Relaxed structures from a DFT study of interstitial H in amorphous In-Ga-Zn oxide (In:Ga:Zn = 2:3:1)

They can include metastable forms and reference structures, such as a clean host or a free molecule. Learned potentials proposed many of the starting structures, and made any amorphous part.

A periodic cell (Ga36HIn24O102Zn12, charge +1), relaxed in r2SCAN:
175
Lattice="13.0351 0 0 0 13.0351 0 0 0 13.0351" pbc="T T T"
Ga 1.665 1.061 0.016
Ga 8.61 4.297 0.117
O 0.916 7.91 0.109
O 11.394 6.929 0.246
Ga 5.532 3.319 0.29
O 5.623 9.869 0.254
O 3.49 0.868 0.374
O 6.782 4.648 0.472
Ga 3.57 5.605 0.469
Ga 0.102 6.11 0.659
H 1.352 8.277 0.903
O 8.557 10.308 0.946
O 8.421 0.078 0.961
In 6.804 11.536 1.027
O 12.508 4.309 1.063
Ga 4.291 8.766 1.159
Zn 9.737 6.665 1.31
O 8.006 7.599 1.335
O 11.81 9.662 1.262
In 0.261 11.17 1.253
O 1.941 5.541 1.377
Ga 11.998 1.283 1.475
O 0.763 1.674 1.522
O 9.59 4.78 1.571
In 9.935 11.669 1.847
O 11.775 12.531 1.768
Ga 4.289 1.077 2.04
O 5.449 2.557 1.978
In 6.417 6.284 1.979
Zn 7.233 1.311 2.129
In 1.214 3.619 2.144
O 4.507 5.443 2.051
O 5.794 12.955 2.101
O 2.713 8.704 2.242
O 13.024 6.89 2.53
O 5.519 8.158 2.484
O 10.983 2.185 2.703
In 11.139 4.265 2.841
In 11.678 8.441 2.929
In 8.354 9.096 2.903
O 2.909 2.732 2.953
In 2.019 6.955 3.101
O 1.215 11.38 3.062
Zn 4.441 3.939 3.192
O 9.886 7.41 3.212
O 7.275 10.899 3.183
O 8.109 2.395 3.392
O 10.175 10.149 3.389
O 3.727 0.258 3.6
O 9.429 12.859 3.584
O 7.237 5.514 3.692
O 0.005 4.106 3.772
Ga 9.684 1.6 3.881
In 2.61 10.083 3.941
Zn 5.318 12.111 3.994
O 4.565 10.38 4.346
Ga 2.655 1.5 4.358
Zn 5.624 8.757 4.362
O 12.529 9.532 4.425
Zn 7.137 3.68 4.453
Ga 8.154 11.925 4.471
O 0.916 0.971 4.61
O 2.37 5.586 4.621
Ga 0.547 12.209 4.634
O 10.209 4.815 4.692
In 8.772 6.374 4.689
O 5.236 3.669 4.863
O 7.664 8.561 4.874
O 2.137 8.261 5.01
Ga 0.642 5.108 5.134
Ga 11.003 10.552 5.114
O 6.748 12.864 5.131
O 11.843 12.193 5.204
O 10.289 1.973 5.585
O 5.262 7.347 5.71
O 9.159 10.954 5.74
O 1.815 11.204 5.673
O 12.83 6.563 5.942
O 2.777 2.299 6.012
Ga 9.84 3.676 6.147
In 0.294 8.675 6.081
Zn 0.627 2.133 6.163
O 8.007 3.824 6.224
In 3.307 6.883 6.162
Ga 4.174 3.502 6.282
Ga 7.957 9.667 6.374
Zn 11.103 0.435 6.541
O 0.396 4.043 6.618
O 8.289 6.727 6.716
O 6.458 10.642 6.8
O 4.439 12.818 6.783
O 11.565 9.818 6.866
Ga 6.26 12.549 6.917
Ga 3.097 11.538 6.957
O 3.356 4.946 7.147
Ga 6.412 6.936 7.083
O 12.621 1.177 7.42
O 10.747 4.562 7.542
Ga 12.143 5.792 7.498
O 4.978 2.747 7.748
O 7.077 0.879 7.846
O 3.652 9.97 7.808
In 7.001 3.269 7.941
O 8.934 9.263 7.949
O 5.983 5.429 8.019
Ga 9.424 7.425 7.963
O 0.981 8.585 8.007
Zn 10.28 10.836 7.967
O 9.985 12.696 7.969
O 11.212 7.298 8.133
O 3.507 7.255 8.245
In 3.705 1.23 8.324
In 1.694 4.205 8.259
O 6.347 8.373 8.308
Ga 5.429 9.995 8.338
O 2.447 12.571 8.347
O 9.103 2.488 8.547
Ga 8.702 0.709 8.652
O 1.867 2.24 8.782
O 0.311 5.615 8.929
Ga 4.293 5.637 8.894
Ga 2.614 8.751 8.977
In 12.272 8.972 9.014
Ga 0.285 1.335 9.073
O 5.926 11.618 9.115
In 10.638 3.501 9.356
O 8.81 6.962 9.639
Zn 7.672 8.749 9.674
O 11.294 10.625 9.751
O 2.983 4.6 9.865
O 7.083 3.793 9.96
Ga 2.167 11.921 10.013
O 12.234 2.432 10.067
O 1.783 10.144 10.079
O 0.585 12.899 10.123
O 4.578 9.341 10.446
O 8.166 0.396 10.503
O 3.995 1.712 10.46
O 5.11 6.085 10.508
Ga 0.695 6.476 10.537
Ga 7.006 11.922 10.531
In 7.203 5.759 10.564
O 2.098 7.697 10.597
O 12.271 7.712 10.767
O 7.958 10.343 10.835
O 11.036 4.683 10.95
Zn 7.279 2.262 11.028
Ga 3.062 3.214 11.077
Zn 9.861 10.505 11.069
In 10.396 6.635 11.177
O 3.528 12.139 11.21
Ga 4.931 7.724 11.261
O 6.819 7.822 11.32
In 12.364 11.931 11.344
Ga 4.593 0.589 11.845
Ga 1.698 9.168 11.755
O 1.527 2.542 11.937
O 10.029 8.726 11.927
Ga 4.461 10.623 11.856
In 12.531 3.473 11.97
O 0.604 5.365 11.964
O 5.899 12.13 12.032
O 8.691 5.811 12.086
O 0.015 10.073 12.107
O 10.471 12.028 12.121
O 8.748 2.728 12.249
In 9.574 0.859 12.405
O 5.955 1.822 12.351
O 3.946 4.027 12.598
Ga 11.86 8.693 12.669
In 7.946 8.834 12.667
O 11.486 1.729 12.789
O 3.071 9.795 12.841
O 0.849 12.491 12.799
O 4.263 7.255 12.968

A periodic cell (Ga36HIn24O102Zn12, charge +1), relaxed in HSE06:
175
Lattice="13.0351 0 0 0 13.0351 0 0 0 13.0351" pbc="T T T"
Ga 1.653 1.056 0.017
Ga 8.611 4.289 0.128
O 0.896 7.897 0.081
O 11.387 6.926 0.238
Ga 5.525 3.335 0.293
O 5.561 9.916 0.307
O 3.479 0.86 0.37
O 6.793 4.644 0.488
Ga 3.57 5.612 0.476
Ga 0.097 6.105 0.652
H 1.306 8.278 0.874
O 8.558 10.326 0.928
O 8.43 0.081 0.961
In 6.797 11.528 1.023
O 12.509 4.312 1.062
Ga 4.271 8.764 1.173
O 11.888 9.648 1.246
Zn 9.742 6.66 1.328
In 0.235 11.214 1.295
O 1.944 5.547 1.382
O 8.017 7.615 1.351
Ga 11.98 1.303 1.473
O 0.746 1.685 1.513
O 9.606 4.777 1.569
O 11.72 12.55 1.734
In 9.881 11.711 1.891
Ga 4.305 1.05 2.016
O 5.434 2.541 1.963
O 4.54 5.408 2.021
In 6.424 6.284 1.987
Zn 7.234 1.313 2.137
In 1.199 3.629 2.142
O 5.808 12.946 2.104
O 2.706 8.702 2.266
O 13.017 6.904 2.509
O 5.503 8.126 2.476
O 10.98 2.192 2.722
In 11.135 4.263 2.848
In 11.69 8.455 2.909
In 8.382 9.107 2.902
O 2.876 2.763 2.963
In 1.984 6.968 3.1
O 1.2 11.375 3.089
Zn 4.434 3.922 3.185
O 9.906 7.431 3.218
O 7.321 10.905 3.165
O 8.101 2.398 3.408
O 10.198 10.164 3.361
O 3.725 0.28 3.58
O 9.412 12.878 3.62
O 7.263 5.53 3.688
O 13.032 4.145 3.756
Ga 9.676 1.617 3.899
In 2.599 10.076 3.958
Zn 5.296 12.121 4.006
Ga 2.653 1.516 4.342
Zn 5.622 8.751 4.341
O 4.558 10.375 4.296
O 12.519 9.504 4.428
Zn 7.143 3.701 4.475
Ga 8.143 11.924 4.487
O 0.932 0.971 4.632
O 2.355 5.617 4.614
O 10.192 4.826 4.688
In 8.78 6.399 4.683
Ga 0.563 12.216 4.665
O 5.237 3.7 4.86
O 7.673 8.566 4.855
O 2.121 8.267 5.028
Ga 0.649 5.095 5.14
Ga 11.012 10.547 5.107
O 6.733 12.84 5.146
O 11.857 12.181 5.215
O 10.289 1.986 5.594
O 5.255 7.365 5.718
O 9.161 10.931 5.718
O 1.844 11.223 5.677
O 2.812 2.291 6.001
O 12.829 6.541 5.952
Ga 9.841 3.688 6.142
In 3.31 6.88 6.147
In 0.266 8.641 6.079
Zn 0.68 2.108 6.217
Ga 4.19 3.507 6.283
O 8.012 3.811 6.254
Ga 7.959 9.659 6.366
Zn 11.109 0.441 6.547
O 0.427 4.029 6.615
O 8.279 6.74 6.703
O 11.547 9.793 6.844
O 6.462 10.63 6.796
O 4.448 12.811 6.811
Ga 6.264 12.539 6.941
Ga 3.102 11.544 6.979
O 3.356 4.948 7.131
Ga 6.403 6.94 7.085
O 12.633 1.152 7.44
O 10.769 4.53 7.542
Ga 12.14 5.78 7.503
O 4.994 2.739 7.738
O 7.092 0.876 7.843
O 3.656 9.974 7.82
O 8.924 9.253 7.94
O 9.965 12.688 7.949
In 7.007 3.256 7.959
O 5.963 5.432 8.001
Ga 9.402 7.422 7.967
O 0.946 8.607 8.002
Zn 10.284 10.831 7.95
O 11.19 7.28 8.111
O 3.478 7.252 8.227
In 3.706 1.247 8.317
In 1.713 4.219 8.255
O 6.341 8.369 8.32
Ga 5.433 9.992 8.336
O 2.461 12.587 8.358
O 9.098 2.478 8.613
Ga 8.703 0.7 8.665
O 1.862 2.247 8.736
O 0.314 5.603 8.922
Ga 4.298 5.658 8.894
Ga 2.584 8.746 8.952
In 12.237 8.937 9.005
Ga 0.302 1.328 9.087
O 5.959 11.605 9.104
In 10.664 3.478 9.348
O 8.806 6.957 9.647
Zn 7.66 8.743 9.69
O 11.293 10.599 9.719
O 3.008 4.588 9.853
O 7.074 3.807 9.962
Ga 2.193 11.925 10.015
O 12.252 2.428 10.072
O 1.833 10.15 10.068
O 0.611 12.898 10.143
O 8.157 0.387 10.505
O 3.972 1.704 10.453
O 5.134 6.125 10.492
Ga 0.676 6.467 10.533
O 4.621 9.354 10.488
Ga 7.005 11.909 10.542
In 7.209 5.76 10.576
O 2.058 7.7 10.568
O 12.241 7.674 10.741
O 7.967 10.337 10.839
O 11.034 4.667 10.936
Zn 7.286 2.269 11.031
Ga 3.069 3.216 11.084
Zn 9.871 10.513 11.057
In 10.395 6.611 11.188
O 3.534 12.139 11.229
Ga 4.962 7.741 11.29
In 12.385 11.899 11.321
O 6.846 7.82 11.368
Ga 1.695 9.167 11.729
Ga 4.592 0.593 11.841
O 1.53 2.537 11.936
O 10.051 8.728 11.921
Ga 4.441 10.622 11.888
In 12.53 3.473 11.969
O 0.59 5.357 11.958
O 0.001 10.041 12.03
O 5.905 12.138 12.035
O 10.491 12.073 12.032
O 8.697 5.791 12.084
O 5.927 1.85 12.33
O 8.728 2.709 12.284
In 9.582 0.859 12.403
O 3.948 4.045 12.589
Ga 11.883 8.679 12.655
In 8.015 8.822 12.67
O 11.461 1.769 12.804
O 3.038 9.781 12.839
O 0.824 12.482 12.822
O 4.251 7.261 12.97

A periodic cell (Ga36HIn24O102Zn12, charge -1), relaxed in r2SCAN:
175
Lattice="13.0351 0 0 0 13.0351 0 0 0 13.0351" pbc="T T T"
Ga 8.565 4.288 0.038
O 2.233 10.068 0.081
O 11.268 6.788 0.249
Ga 5.484 3.335 0.31
O 3.522 0.857 0.422
Ga 3.397 5.574 0.402
O 5.256 7.569 0.4
O 6.769 4.611 0.478
Ga 0.083 6.061 0.62
O 4.98 10.437 0.841
O 8.473 0.064 0.919
O 8.423 10.263 0.878
In 6.79 11.63 0.98
O 12.466 4.244 1.056
O 11.902 9.688 1.112
In 0.566 11.004 1.223
O 8.1 7.534 1.268
Zn 9.758 6.571 1.446
Ga 12.055 1.121 1.462
O 0.799 1.616 1.483
O 9.543 4.681 1.522
O 1.835 5.441 1.468
In 10.033 11.577 1.623
Ga 4.71 8.807 1.667
In 6.413 6.294 1.843
O 11.924 12.373 1.786
O 5.44 2.649 2.026
O 4.43 5.534 1.97
O 5.858 0.049 2.101
Ga 4.318 1.15 2.082
Zn 7.294 1.368 2.101
In 1.162 3.544 2.178
O 12.95 6.873 2.544
O 3.092 8.618 2.533
O 11.074 2.114 2.664
In 11.115 4.205 2.791
O 6.048 8.294 2.83
In 11.654 8.483 2.823
In 8.196 9.074 2.864
O 2.912 2.754 2.999
In 1.951 6.98 3.018
O 7.209 10.959 3.147
O 1.384 11.387 3.075
Zn 4.383 4.064 3.17
O 10.125 10.129 3.229
O 9.868 7.436 3.254
O 8.192 2.418 3.369
O 9.5 12.846 3.426
O 3.784 0.281 3.624
O 7.24 5.536 3.607
Ga 9.755 1.562 3.823
O 12.989 4.063 3.792
Zn 5.361 12.083 3.883
In 2.64 10.054 4.099
O 12.596 9.584 4.267
Ga 8.171 12.013 4.317
Ga 2.727 1.516 4.404
Zn 7.149 3.711 4.372
O 0.973 1.002 4.571
O 10.163 4.807 4.631
O 2.35 5.63 4.585
O 4.593 10.435 4.551
Ga 0.599 12.233 4.566
In 8.729 6.399 4.692
Zn 5.707 8.865 4.667
O 5.241 3.749 4.824
Ga 10.993 10.634 4.89
O 7.751 8.638 4.969
O 6.783 13.002 4.984
Ga 0.635 5.107 5.098
O 2.033 8.279 5.116
O 11.882 12.249 5.094
O 10.323 1.97 5.54
O 9.178 11.117 5.6
O 1.831 11.307 5.711
O 5.253 7.337 5.799
O 12.813 6.528 5.931
Zn 0.606 2.128 6.103
O 2.85 2.299 6.062
Ga 9.843 3.675 6.088
In 0.083 8.667 6.065
O 8 3.811 6.191
In 3.26 6.896 6.16
Ga 4.226 3.542 6.273
Ga 8.101 9.819 6.34
Zn 11.139 0.425 6.499
O 11.363 9.79 6.534
O 0.476 3.998 6.56
O 8.287 6.716 6.741
O 6.574 10.799 6.749
Ga 6.301 12.687 6.727
O 4.477 12.864 6.78
Ga 3.121 11.59 6.975
O 3.422 4.984 7.153
Ga 6.433 7.007 7.16
O 12.681 1.129 7.392
O 10.765 4.55 7.497
Ga 12.119 5.839 7.51
O 5.055 2.764 7.713
O 7.125 0.859 7.822
O 3.683 9.992 7.778
In 7.095 3.152 7.922
Ga 9.491 7.49 7.914
O 8.948 9.317 7.926
Zn 10.428 10.809 7.857
O 10.016 12.666 7.895
O 11.283 7.421 8.025
O 0.885 8.753 7.966
In 1.753 4.171 8.204
Ga 5.485 10.136 8.155
In 3.772 1.263 8.342
O 6.015 5.614 8.273
O 3.449 7.293 8.265
O 6.314 8.501 8.294
O 2.568 12.585 8.431
O 9.167 2.424 8.482
Ga 8.753 0.645 8.645
O 1.903 2.225 8.823
O 0.281 5.476 8.895
Ga 2.528 8.775 8.929
Ga 0.331 1.277 9.06
Ga 4.254 5.771 9.051
O 5.831 11.573 9.218
In 10.698 3.452 9.293
In 12.467 8.993 9.403
O 8.838 6.967 9.553
Zn 7.715 8.852 9.592
O 11.259 10.653 9.614
O 7.111 3.751 9.902
O 3.012 4.563 9.858
O 12.214 2.31 10.051
O 1.853 10.13 10.076
Ga 2.213 11.899 10.068
O 0.572 12.798 10.068
In 7.13 5.798 10.332
O 1.82 7.672 10.435
O 8.186 0.377 10.469
O 4.059 1.667 10.477
Ga 0.609 6.289 10.553
Ga 6.976 11.884 10.57
O 5.056 6.163 10.705
O 12.118 7.38 10.671
O 8.025 10.382 10.803
Zn 7.264 2.264 11.031
O 10.969 4.532 10.979
Zn 9.917 10.466 10.997
Ga 3.057 3.155 11.078
In 10.304 6.495 11.171
O 6.892 7.944 11.167
O 4.136 9.224 11.186
In 12.363 11.886 11.366
O 3.452 12.153 11.408
Ga 5.075 7.755 11.617
O 12.815 9.816 11.569
O 10.096 8.678 11.841
Ga 1.554 8.966 11.79
Ga 4.66 0.563 11.902
O 1.518 2.406 11.853
O 0.611 5.154 11.949
In 12.5 3.343 11.981
O 8.539 5.76 11.951
O 5.995 12.214 12.085
O 8.76 2.699 12.215
O 10.468 11.946 12.181
In 9.566 0.824 12.341
O 5.977 1.854 12.39
H 3.086 6.655 12.402
Ga 3.875 10.614 12.375
Ga 11.915 8.509 12.65
In 8.136 8.685 12.587
O 3.854 3.904 12.659
O 11.499 1.594 12.784
O 0.799 12.461 12.77
Ga 1.708 0.989 13.022
O 0.64 7.766 12.983

A periodic cell (Ga36HIn24O102Zn12, charge -1), relaxed in HSE06:
175
Lattice="13.0351 0 0 0 13.0351 0 0 0 13.0351" pbc="T T T"
Ga 8.566 4.293 0.022
O 2.14 10.127 0.148
O 11.29 6.807 0.238
Ga 5.491 3.335 0.31
O 3.511 0.847 0.41
Ga 3.416 5.558 0.43
O 6.785 4.596 0.5
O 5.249 7.525 0.459
Ga 0.096 6.068 0.612
O 8.486 0.068 0.904
O 8.42 10.281 0.861
O 4.983 10.422 0.869
In 6.795 11.629 0.969
O 12.473 4.263 1.056
O 11.936 9.677 1.087
In 0.53 11.045 1.246
O 8.103 7.552 1.252
Zn 9.766 6.593 1.424
Ga 12.046 1.144 1.457
O 0.786 1.648 1.484
O 9.566 4.702 1.487
O 1.848 5.446 1.478
In 9.997 11.613 1.641
Ga 4.725 8.789 1.702
O 11.883 12.397 1.769
In 6.435 6.283 1.857
O 5.428 2.624 2.011
O 4.466 5.49 1.972
O 5.869 0.037 2.088
Ga 4.33 1.124 2.053
Zn 7.3 1.363 2.114
In 1.148 3.566 2.19
O 12.965 6.913 2.504
O 3.107 8.597 2.56
O 11.073 2.129 2.676
In 11.105 4.21 2.776
O 6.078 8.285 2.838
In 11.655 8.499 2.788
In 8.204 9.081 2.853
O 2.884 2.777 3.012
In 1.932 6.988 3.022
O 7.224 10.957 3.126
O 1.358 11.368 3.1
Zn 4.388 4.031 3.176
O 9.88 7.453 3.239
O 10.125 10.143 3.202
O 8.191 2.423 3.378
O 9.477 12.868 3.421
O 3.781 0.289 3.594
O 7.274 5.552 3.616
Ga 9.755 1.574 3.83
O 12.971 4.117 3.772
Zn 5.346 12.075 3.868
In 2.626 10.042 4.111
O 12.573 9.556 4.261
Ga 8.163 12.011 4.305
Ga 2.728 1.518 4.384
Zn 7.167 3.731 4.396
O 4.585 10.42 4.511
O 0.988 0.994 4.597
O 10.149 4.811 4.619
O 2.331 5.653 4.585
Ga 0.608 12.234 4.588
In 8.753 6.429 4.685
Zn 5.72 8.864 4.663
O 5.254 3.765 4.833
Ga 10.988 10.628 4.874
O 7.768 8.655 4.962
O 6.771 12.997 4.959
Ga 0.636 5.093 5.113
O 2.018 8.281 5.13
O 11.891 12.229 5.103
O 10.318 1.966 5.545
O 9.175 11.126 5.573
O 1.858 11.323 5.71
O 5.247 7.345 5.8
O 12.808 6.503 5.951
In 0.036 8.634 6.05
O 2.896 2.272 6.051
Ga 9.853 3.677 6.074
In 3.263 6.887 6.137
Zn 0.677 2.087 6.172
O 8.017 3.787 6.219
Ga 4.244 3.536 6.28
Ga 8.118 9.833 6.334
Zn 11.148 0.42 6.505
O 11.319 9.75 6.495
O 0.525 3.97 6.552
O 8.286 6.73 6.728
O 6.59 10.819 6.741
Ga 6.311 12.701 6.702
O 4.495 12.86 6.801
Ga 3.128 11.602 6.982
O 3.425 4.977 7.142
Ga 6.434 7.018 7.152
O 12.69 1.1 7.419
O 10.788 4.504 7.491
Ga 12.092 5.836 7.525
O 5.083 2.746 7.707
O 7.156 0.832 7.813
O 3.692 9.996 7.753
In 7.123 3.098 7.929
Ga 9.467 7.51 7.924
O 0.848 8.809 7.925
O 8.937 9.328 7.921
Zn 10.463 10.777 7.864
O 10.022 12.636 7.888
O 11.248 7.394 8.025
Ga 5.492 10.146 8.118
In 1.757 4.19 8.21
O 3.422 7.289 8.238
In 3.769 1.28 8.334
O 6 5.651 8.28
O 6.313 8.515 8.274
O 2.596 12.594 8.441
O 9.172 2.393 8.546
Ga 8.775 0.612 8.657
O 1.896 2.23 8.774
O 0.26 5.453 8.894
Ga 2.488 8.777 8.852
Ga 4.248 5.787 9.042
Ga 0.341 1.273 9.083
In 10.714 3.439 9.292
O 5.821 11.504 9.269
In 12.552 9.006 9.467
O 8.787 7.006 9.565
Zn 7.681 8.865 9.604
O 11.297 10.629 9.61
O 3.038 4.546 9.842
O 7.107 3.763 9.881
O 1.899 10.128 10.04
O 12.227 2.318 10.06
Ga 2.249 11.893 10.067
O 0.611 12.798 10.088
In 7.107 5.806 10.308
O 1.716 7.689 10.339
O 8.185 0.363 10.465
O 4.026 1.644 10.474
Ga 0.557 6.286 10.55
Ga 6.988 11.873 10.583
O 5.055 6.183 10.696
O 12.076 7.378 10.662
O 8.057 10.388 10.795
Zn 7.275 2.276 11.021
O 10.954 4.545 10.958
Zn 9.948 10.467 10.995
Ga 3.068 3.158 11.085
In 10.28 6.506 11.174
O 6.811 8.026 11.209
In 12.401 11.858 11.36
O 3.469 12.116 11.431
O 3.851 9.075 11.468
O 12.873 9.803 11.545
Ga 5.027 7.718 11.691
Ga 1.689 8.93 11.791
Ga 4.66 0.556 11.896
O 1.521 2.425 11.851
O 0.595 5.149 11.938
O 8.512 5.76 11.923
O 10.098 8.681 11.851
In 12.487 3.361 11.981
O 10.502 11.987 12.122
O 6.015 12.229 12.094
O 8.753 2.693 12.221
In 9.579 0.831 12.333
O 5.956 1.872 12.354
H 3.096 6.618 12.399
Ga 3.791 10.632 12.497
Ga 11.967 8.505 12.622
In 8.144 8.704 12.576
O 3.869 3.906 12.653
O 11.473 1.65 12.803
O 0.758 12.508 12.797
O 0.688 7.738 12.921
Ga 1.694 1.017 13.025

A periodic cell (Ga36HIn24O102Zn12, charge +1), relaxed in r2SCAN:
175
Lattice="13.0351 0 0 0 13.0351 0 0 0 13.0351" pbc="T T T"
Ga 1.68 1.025 0.037
Ga 8.554 4.29 0.108
O 0.709 7.833 0.073
O 11.382 6.799 0.248
O 5.65 9.86 0.235
Ga 5.522 3.29 0.294
O 3.503 0.851 0.388
Ga 0.165 6.013 0.355
O 6.729 4.651 0.532
Ga 3.588 5.615 0.466
O 8.432 0.022 0.959
O 12.52 4.3 0.963
O 8.535 10.247 0.969
In 6.818 11.527 1.012
Ga 4.4 8.775 1.19
O 1.903 5.564 1.296
Zn 9.77 6.625 1.337
O 8.044 7.525 1.318
O 11.714 9.644 1.295
In 0.278 11.085 1.25
Ga 12.02 1.209 1.488
O 0.77 1.661 1.529
O 9.548 4.738 1.563
H 0.511 7.809 1.716
In 9.976 11.576 1.819
O 11.812 12.467 1.822
Ga 4.322 1.069 2.037
O 5.409 2.594 2.003
In 6.41 6.269 2.005
Zn 7.287 1.271 2.129
In 1.194 3.629 2.083
O 5.822 12.968 2.091
O 4.377 5.593 2.173
O 2.972 8.699 2.376
O 5.736 8.232 2.519
O 0.255 7.353 2.571
O 11.041 2.151 2.725
In 11.1 4.228 2.798
In 8.23 9.057 2.891
O 2.859 2.789 2.976
In 11.572 8.541 3.037
In 2.323 6.892 3.061
O 1.219 11.31 3.074
Zn 4.406 3.967 3.205
O 9.902 7.349 3.231
O 7.233 10.907 3.192
O 8.145 2.38 3.373
O 10.083 10.124 3.461
O 9.435 12.83 3.539
O 3.742 0.272 3.591
O 13.028 4.352 3.627
O 7.223 5.487 3.709
Ga 9.711 1.558 3.874
In 2.647 10.072 3.993
Zn 5.345 12.107 3.984
Ga 2.645 1.503 4.333
Zn 7.138 3.637 4.44
Zn 5.629 8.778 4.435
O 12.482 9.586 4.515
O 4.587 10.407 4.46
Ga 8.169 11.913 4.452
O 0.917 0.944 4.588
O 2.431 5.577 4.638
Ga 0.536 12.177 4.626
O 10.188 4.764 4.668
In 8.768 6.337 4.703
O 5.239 3.642 4.854
O 7.673 8.572 4.917
Ga 0.683 5.137 5.098
O 2.178 8.261 5.064
O 6.774 12.88 5.12
Ga 10.976 10.584 5.203
O 11.832 12.215 5.21
O 10.277 1.936 5.587
O 5.27 7.321 5.731
O 1.807 11.199 5.698
O 9.151 11.002 5.787
O 12.853 6.578 5.899
O 2.78 2.28 6.001
Ga 9.828 3.641 6.132
In 0.339 8.695 6.105
Zn 0.655 2.089 6.161
O 7.994 3.796 6.22
In 3.311 6.899 6.223
Ga 4.18 3.474 6.275
Ga 7.968 9.688 6.401
O 0.434 4.014 6.531
Zn 11.102 0.428 6.568
O 8.295 6.702 6.722
O 6.47 10.663 6.826
O 4.442 12.809 6.811
Ga 6.269 12.56 6.89
O 11.598 9.87 6.953
Ga 3.102 11.52 6.979
Ga 6.426 6.932 7.103
O 3.399 4.936 7.156
O 12.639 1.157 7.416
Ga 12.141 5.793 7.432
O 10.772 4.533 7.498
O 4.981 2.722 7.744
O 3.655 9.955 7.839
O 7.085 0.855 7.868
In 7.009 3.211 7.941
Ga 9.439 7.423 7.949
O 11.226 7.302 8.044
O 1.011 8.559 8.04
O 8.952 9.264 7.963
O 10.016 12.698 8.022
O 6.037 5.456 8.116
Zn 10.291 10.842 8.058
In 1.71 4.162 8.21
O 3.527 7.241 8.298
O 6.371 8.386 8.302
Ga 5.435 9.998 8.35
In 3.718 1.201 8.359
O 2.462 12.532 8.391
O 9.115 2.471 8.529
Ga 8.71 0.694 8.678
O 1.865 2.206 8.777
O 0.324 5.581 8.835
Ga 4.296 5.615 8.929
In 12.278 8.962 9.008
Ga 0.3 1.273 9.072
Ga 2.637 8.739 9.058
O 5.921 11.588 9.174
In 10.67 3.48 9.308
O 8.834 6.948 9.619
Zn 7.699 8.754 9.671
O 2.987 4.547 9.841
O 11.308 10.598 9.816
O 7.067 3.73 9.957
Ga 2.152 11.851 10.046
O 12.204 2.342 10.053
O 0.579 12.846 10.136
O 1.77 10.078 10.17
In 7.189 5.734 10.45
Ga 0.694 6.454 10.435
O 8.182 0.374 10.526
O 3.999 1.695 10.481
O 4.552 9.296 10.456
O 5.091 6.038 10.565
O 2.114 7.632 10.639
Ga 7.024 11.888 10.565
O 12.245 7.633 10.691
O 11.027 4.623 10.937
O 7.997 10.322 10.863
Zn 7.276 2.23 11.049
Ga 3.044 3.196 11.086
In 10.383 6.58 11.186
Zn 9.901 10.439 11.152
O 3.517 12.107 11.24
Ga 4.96 7.699 11.278
O 6.84 7.808 11.282
In 12.368 11.899 11.389
O 0.659 5.218 11.767
Ga 4.593 0.556 11.854
O 1.529 2.486 11.938
In 12.513 3.369 11.927
Ga 1.668 9.033 11.893
Ga 4.426 10.58 11.864
O 8.638 5.741 12.015
O 10.062 8.652 11.968
O 5.902 12.118 12.047
O 0.016 10.064 12.194
O 10.479 11.977 12.205
O 8.699 2.678 12.324
In 9.568 0.82 12.412
O 5.948 1.797 12.374
O 3.928 4.017 12.634
Ga 11.927 8.592 12.737
In 7.978 8.766 12.662
O 11.483 1.658 12.806
O 0.849 12.471 12.835
O 3.084 9.727 12.885
O 4.367 7.237 13.02
